Relaxed structures: Sc4Ni6SnGe3

Hydrostatic pressure was applied to Sc4Ni6SnGe3. The atoms and the lattice relaxed at each pressure.

Sc4Ni6SnGe3 (Pm), at 1.5 GPa, relaxed in r2SCAN (VASP):
{"group": "Pm", "cell": {"a": 7.279, "b": 4.173, "c": 7.376, "beta": 109.37}, "sites": [["Ge", "1a", 0.2445, 0, 0.7394], ["Ge", "1a", 0.748, 0, 0.2451], ["Ge", "1b", 0.7453, 0.5, 0.7354], ["Ni", "1a", 0.1184, 0, 0.3704], ["Ni", "1a", 0.6102, 0, 0.8458], ["Ni", "1a", 0.879, 0, 0.6266], ["Ni", "1b", 0.1154, 0.5, 0.8443], ["Ni", "1b", 0.3746, 0.5, 0.6366], ["Ni", "1b", 0.6321, 0.5, 0.3703], ["Sc", "1a", 0.4957, 0, 0.4789], ["Sc", "1a", 0.9835, 0, 0.9983], ["Sc", "1b", 0.5156, 0.5, 0.0053], ["Sc", "1b", 0.9909, 0.5, 0.4732], ["Sn", "1b", 0.2466, 0.5, 0.2297]]}

Sc4Ni6SnGe3 (Pm), at 1.5 GPa, relaxed in PBEsol (VASP):
{"group": "Pm", "cell": {"a": 7.24, "b": 4.152, "c": 7.311, "beta": 109.43}, "sites": [["Ge", "1a", 0.245, 0, 0.7412], ["Ge", "1a", 0.7471, 0, 0.243], ["Ge", "1b", 0.746, 0.5, 0.7373], ["Ni", "1a", 0.1193, 0, 0.3723], ["Ni", "1a", 0.611, 0, 0.8481], ["Ni", "1a", 0.8779, 0, 0.6239], ["Ni", "1b", 0.1152, 0.5, 0.8438], ["Ni", "1b", 0.3743, 0.5, 0.6344], ["Ni", "1b", 0.6325, 0.5, 0.3725], ["Sc", "1a", 0.4954, 0, 0.4789], ["Sc", "1a", 0.9841, 0, 0.998], ["Sc", "1b", 0.5149, 0.5, 0.005], ["Sc", "1b", 0.9906, 0.5, 0.4719], ["Sn", "1b", 0.2465, 0.5, 0.2289]]}

Sc4Ni6SnGe3 (Pm), at 3 GPa, relaxed in r2SCAN (VASP):
{"group": "Pm", "cell": {"a": 7.256, "b": 4.161, "c": 7.341, "beta": 109.39}, "sites": [["Ge", "1a", 0.2449, 0, 0.7403], ["Ge", "1a", 0.7475, 0, 0.244], ["Ge", "1b", 0.7456, 0.5, 0.7363], ["Ni", "1a", 0.1187, 0, 0.3711], ["Ni", "1a", 0.6106, 0, 0.8469], ["Ni", "1a", 0.8788, 0, 0.6257], ["Ni", "1b", 0.1154, 0.5, 0.8443], ["Ni", "1b", 0.3743, 0.5, 0.6355], ["Ni", "1b", 0.6321, 0.5, 0.3709], ["Sc", "1a", 0.4957, 0, 0.4788], ["Sc", "1a", 0.9838, 0, 0.9983], ["Sc", "1b", 0.5153, 0.5, 0.0052], ["Sc", "1b", 0.9906, 0.5, 0.4726], ["Sn", "1b", 0.2465, 0.5, 0.2295]]}

Sc4Ni6SnGe3 (Pm), at 3 GPa, relaxed in PBEsol (VASP):
{"group": "Pm", "cell": {"a": 7.217, "b": 4.139, "c": 7.28, "beta": 109.45}, "sites": [["Ge", "1a", 0.2454, 0, 0.7421], ["Ge", "1a", 0.7467, 0, 0.2422], ["Ge", "1b", 0.7462, 0.5, 0.738], ["Ni", "1a", 0.1196, 0, 0.3729], ["Ni", "1a", 0.6113, 0, 0.849], ["Ni", "1a", 0.8778, 0, 0.6233], ["Ni", "1b", 0.1152, 0.5, 0.8438], ["Ni", "1b", 0.374, 0.5, 0.6335], ["Ni", "1b", 0.6325, 0.5, 0.3728], ["Sc", "1a", 0.4955, 0, 0.4788], ["Sc", "1a", 0.9843, 0, 0.9981], ["Sc", "1b", 0.5147, 0.5, 0.0049], ["Sc", "1b", 0.9904, 0.5, 0.4714], ["Sn", "1b", 0.2464, 0.5, 0.2286]]}

Sc4Ni6SnGe3 (Pm), at 4.5 GPa, relaxed in r2SCAN (VASP):
{"group": "Pm", "cell": {"a": 7.234, "b": 4.148, "c": 7.311, "beta": 109.42}, "sites": [["Ge", "1a", 0.2451, 0, 0.7411], ["Ge", "1a", 0.7472, 0, 0.2431], ["Ge", "1b", 0.7458, 0.5, 0.737], ["Ni", "1a", 0.1191, 0, 0.3717], ["Ni", "1a", 0.6108, 0, 0.8478], ["Ni", "1a", 0.8786, 0, 0.6249], ["Ni", "1b", 0.1154, 0.5, 0.8444], ["Ni", "1b", 0.374, 0.5, 0.6346], ["Ni", "1b", 0.6322, 0.5, 0.3714], ["Sc", "1a", 0.4957, 0, 0.4788], ["Sc", "1a", 0.984, 0, 0.9983], ["Sc", "1b", 0.515, 0.5, 0.0051], ["Sc", "1b", 0.9904, 0.5, 0.4721], ["Sn", "1b", 0.2465, 0.5, 0.2292]]}

Sc4Ni6SnGe3 (Pm), at 4.5 GPa, relaxed in PBEsol (VASP):
{"group": "Pm", "cell": {"a": 7.196, "b": 4.127, "c": 7.251, "beta": 109.48}, "sites": [["Ge", "1a", 0.2457, 0, 0.743], ["Ge", "1a", 0.7463, 0, 0.2414], ["Ge", "1b", 0.7463, 0.5, 0.7387], ["Ni", "1a", 0.1199, 0, 0.3734], ["Ni", "1a", 0.6115, 0, 0.8496], ["Ni", "1a", 0.8777, 0, 0.6228], ["Ni", "1b", 0.1151, 0.5, 0.8438], ["Ni", "1b", 0.3738, 0.5, 0.6327], ["Ni", "1b", 0.6325, 0.5, 0.3732], ["Sc", "1a", 0.4955, 0, 0.4786], ["Sc", "1a", 0.9845, 0, 0.9982], ["Sc", "1b", 0.5145, 0.5, 0.0049], ["Sc", "1b", 0.9902, 0.5, 0.4708], ["Sn", "1b", 0.2464, 0.5, 0.2283]]}
